Relaxed point defects in Cu3SbTe4 (I-42m)

Each is one defect in a periodic cell, named by the atoms that it adds and removes. Nearby atoms may have rearranged, and its site needn't be the most stable one. Unless it was free, the lattice is the bulk crystal's, which may come from another functional.

One interstitial F atom (Cu24FSb8Te32), relaxed in r2SCAN with the lattice free:
65
Lattice="-12.1534 -0.0092 -0.0134 -6.0588 6.0588 12.1102 0.045 24.2801 24.2204" pbc="T T T"
Te -10.738 1.375 1.627
Te -4.654 1.395 1.631
Cu -12.146 2.994 3.028
Cu -6.07 3.005 3.015
Te -10.504 4.395 4.407
Te -4.442 4.392 4.423
Sb -12.147 6.038 6.057
Sb -6.068 6.043 6.068
Te -13.818 4.384 7.676
Te -7.704 4.379 7.691
Te -4.416 7.696 7.708
Cu -9.086 6.057 9.028
Cu -15.175 6.042 9.078
Cu -12.151 9.066 9.078
Cu -6.068 9.083 9.093
Te -13.532 7.423 10.475
Te -7.452 7.417 10.469
Sb -9.099 9.085 12.097
Sb -3.039 9.093 12.093
Cu -12.142 12.075 12.095
Te -13.543 10.688 13.738
Te -7.439 10.696 13.754
Te -10.737 13.404 13.763
Te -4.642 13.492 13.754
Cu -15.162 12.095 15.139
Cu -12.13 15.102 15.122
Cu -9.073 12.069 15.155
Cu -6.015 15.126 15.155
Te -13.772 13.734 16.53
Te -7.687 13.74 16.523
Te -10.496 16.55 16.526
Te -4.398 16.554 16.533
Cu -15.151 15.155 18.157
Cu -9.098 15.152 18.159
Sb -12.115 18.168 18.185
Sb -6.049 18.18 18.178
Te -16.552 13.768 19.787
Te -13.777 16.531 19.82
Te -7.701 16.528 19.818
Te -10.478 19.831 19.82
Te -4.385 19.816 19.801
Cu -15.138 18.201 21.218
Cu -9.089 18.181 21.203
Cu -12.147 21.192 21.218
Te -16.805 16.777 22.549
Te -10.757 16.81 22.586
Te -13.57 19.623 22.634
Te -7.422 19.565 22.579
Cu -12.156 18.21 24.222
Sb -9.09 21.211 24.207
Cu -6.011 24.227 24.198
Cu -12.081 24.254 24.205
Sb -3.168 21.385 24.367
F -4.347 22.563 25.526
Te -13.41 22.849 25.874
Te -7.459 22.825 25.852
Cu -15.107 24.242 27.232
Cu -9.069 24.242 27.235
Te -13.739 25.885 28.641
Te -7.651 25.867 28.628
Cu -15.16 27.264 30.267
Cu -9.055 27.271 30.26
Cu -12.121 27.257 33.249
Te -10.721 28.937 34.556
Te -16.782 28.918 34.659
